Relaxed structures: Ag5InF8

In Ag5InF8, every Ag atom was replaced by Li, Cu or Au. Each began in the structure of Ag5InF8, and the atoms and the lattice relaxed within its symmetry.

Ag5InF8 (I-4), relaxed in HISS (our DFT code):
{"group": "I-4", "cell": {"a": 7.229, "c": 7.265}, "sites": [["Ag", "2a", 0, 0, 0], ["Ag", "8g", 0.1008, 0.749, 0.3431], ["F", "8g", 0.048, 0.6721, 0.0126], ["F", "8g", 0.0633, 0.7753, 0.6747], ["In", "2d", 0, 0.5, 0.75]]}

Ag5InF8 (I-4), relaxed in vdW-DF2 (SIESTA):
{"group": "I-4", "cell": {"a": 7.452, "c": 7.558}, "sites": [["Ag", "2a", 0, 0, 0], ["Ag", "8g", 0.0983, 0.7485, 0.3449], ["F", "8g", 0.0506, 0.6735, 0.0142], ["F", "8g", 0.063, 0.7796, 0.6755], ["In", "2d", 0, 0.5, 0.75]]}

Li5InF8 (I-4m2), unstable to distortion according to a learned potential, relaxed in r2SCAN (our DFT code):
{"group": "I-4m2", "cell": {"a": 6.44, "c": 6.362}, "sites": [["F", "8i", 0, 0.1928, 0.6604], ["F", "8i", 0, 0.3052, 0.0667], ["In", "2d", 0, 0.5, 0.75], ["Li", "2a", 0, 0, 0], ["Li", "8i", 0, 0.2471, 0.3602]]}

Li5InF8 (I-4m2), unstable to distortion according to a learned potential, relaxed in HISS (our DFT code):
{"group": "I-4m2", "cell": {"a": 6.437, "c": 6.36}, "sites": [["F", "8i", 0, 0.1949, 0.66], ["F", "8i", 0, 0.3053, 0.0666], ["In", "2d", 0, 0.5, 0.75], ["Li", "2a", 0, 0, 0], ["Li", "8i", 0, 0.2467, 0.3596]]}

Li5InF8 (I-4m2), unstable to distortion according to a learned potential, relaxed in HSE06 (our DFT code):
{"group": "I-4m2", "cell": {"a": 6.464, "c": 6.404}, "sites": [["F", "8i", 0, 0.1952, 0.6591], ["F", "8i", 0, 0.3046, 0.0681], ["In", "2d", 0, 0.5, 0.75], ["Li", "2a", 0, 0, 0], ["Li", "8i", 0, 0.2479, 0.36]]}

Li5InF8 (I-4m2), unstable to distortion according to a learned potential, relaxed in vdW-DF2 (SIESTA):
{"group": "I-4m2", "cell": {"a": 6.613, "c": 6.652}, "sites": [["F", "8i", 0, 0.1931, 0.6579], ["F", "8i", 0, 0.3028, 0.0711], ["In", "2d", 0, 0.5, 0.75], ["Li", "2a", 0, 0, 0], ["Li", "8i", 0, 0.2498, 0.3608]]}

Cu5InF8 (I-4), unstable to distortion according to a learned potential, relaxed in r2SCAN (our DFT code):
{"group": "I-4", "cell": {"a": 7.389, "c": 6.325}, "sites": [["Cu", "2a", 0, 0, 0], ["Cu", "8g", 0.005, 0.7452, 0.3036], ["F", "8g", 0.0072, 0.7201, 0.0066], ["F", "8g", 0.0077, 0.7615, 0.6037], ["In", "2d", 0, 0.5, 0.75]]}

Cu5InF8 (I-4), unstable to distortion according to a learned potential, relaxed in HISS (our DFT code):
{"group": "I-4", "cell": {"a": 7.411, "c": 6.391}, "sites": [["Cu", "2a", 0, 0, 0], ["Cu", "8g", 0.0039, 0.753, 0.3172], ["F", "8g", 0.0029, 0.7118, 0.0239], ["F", "8g", 0.0035, 0.7594, 0.6196], ["In", "2d", 0, 0.5, 0.75]]}

Cu5InF8 (I-4), unstable to distortion according to a learned potential, relaxed in HSE06 (our DFT code):
{"group": "I-4", "cell": {"a": 7.635, "c": 6.377}, "sites": [["Cu", "2a", 0, 0, 0], ["Cu", "8g", 0.0033, 0.7428, 0.3101], ["F", "8g", 0.0029, 0.7218, 0.017], ["F", "8g", 0.0031, 0.7478, 0.608], ["In", "2d", 0, 0.5, 0.75]]}

Cu5InF8 (I-4), unstable to distortion according to a learned potential, relaxed in vdW-DF2 (SIESTA) (doubtful: it relaxed to a cell whose proportions differ from the given one's by over 8%):
{"group": "I-4", "cell": {"a": 7.451, "c": 6.806}, "sites": [["Cu", "2a", 0, 0, 0], ["Cu", "8g", 0.0043, 0.7563, 0.3238], ["F", "8g", 0.0029, 0.7112, 0.0314], ["F", "8g", 0.0036, 0.7763, 0.6261], ["In", "2d", 0, 0.5, 0.75]]}

Au5InF8 (I-4m2), unstable to distortion according to a learned potential, relaxed in r2SCAN (our DFT code):
{"group": "I-4m2", "cell": {"a": 6.882, "c": 8.655}, "sites": [["Au", "2a", 0, 0, 0], ["Au", "8i", 0, 0.2515, 0.293], ["F", "8i", 0, 0.1918, 0.6519], ["F", "8i", 0, 0.3087, 0.9423], ["In", "2d", 0, 0.5, 0.75]]}

Au5InF8 (I-4m2), unstable to distortion according to a learned potential, relaxed in HISS (our DFT code):
{"group": "I-4m2", "cell": {"a": 6.86, "c": 9.187}, "sites": [["Au", "2a", 0, 0, 0], ["Au", "8i", 0, 0.2506, 0.2863], ["F", "8i", 0, 0.1807, 0.6608], ["F", "8i", 0, 0.3102, 0.9224], ["In", "2d", 0, 0.5, 0.75]]}

Au5InF8 (I-4m2), unstable to distortion according to a learned potential, relaxed in HSE06 (our DFT code):
{"group": "I-4m2", "cell": {"a": 6.894, "c": 9.041}, "sites": [["Au", "2a", 0, 0, 0], ["Au", "8i", 0, 0.2516, 0.2893], ["F", "8i", 0, 0.1843, 0.6586], ["F", "8i", 0, 0.3094, 0.9304], ["In", "2d", 0, 0.5, 0.75]]}

Au5InF8 (I-4m2), unstable to distortion according to a learned potential, relaxed in vdW-DF2 (SIESTA):
{"group": "I-4m2", "cell": {"a": 7.219, "c": 8.544}, "sites": [["Au", "2a", 0, 0, 0], ["Au", "8i", 0, 0.2568, 0.3113], ["F", "8i", 0, 0.2012, 0.6453], ["F", "8i", 0, 0.3084, 0.9579], ["In", "2d", 0, 0.5, 0.75]]}

Au5InF8 (I-4), held on the lattice of Ag5InF8, relaxed in PBEsol (our DFT code):
{"group": "I-4", "cell": {"a": 7.101, "c": 7.259}, "sites": [["Au", "2a", 0, 0, 0], ["Au", "8g", 0.0001, 0.7477, 0.3038], ["F", "8g", 0.0003, 0.8011, 0.6337], ["F", "8g", 0.0005, 0.6904, 0.9635], ["In", "2d", 0, 0.5, 0.75]]}

Au5InF8 (I-4), held on the lattice of Ag5InF8, relaxed in r2SCAN (our DFT code):
{"group": "I-4", "cell": {"a": 7.118, "c": 7.281}, "sites": [["Au", "2a", 0, 0, 0], ["Au", "8g", 0.0001, 0.7475, 0.3054], ["F", "8g", 0.0006, 0.689, 0.9643], ["F", "8g", 0.0007, 0.7974, 0.6348], ["In", "2d", 0, 0.5, 0.75]]}

Au5InF8 (I-4), held on the lattice of Ag5InF8, relaxed in vdW-DF2 (SIESTA):
{"group": "I-4", "cell": {"a": 7.45, "c": 7.563}, "sites": [["Au", "2a", 0, 0, 0], ["Au", "8g", 0.0007, 0.7477, 0.314], ["F", "8g", 0.0003, 0.6871, 0.9732], ["F", "8g", 0.0003, 0.7896, 0.638], ["In", "2d", 0, 0.5, 0.75]]}
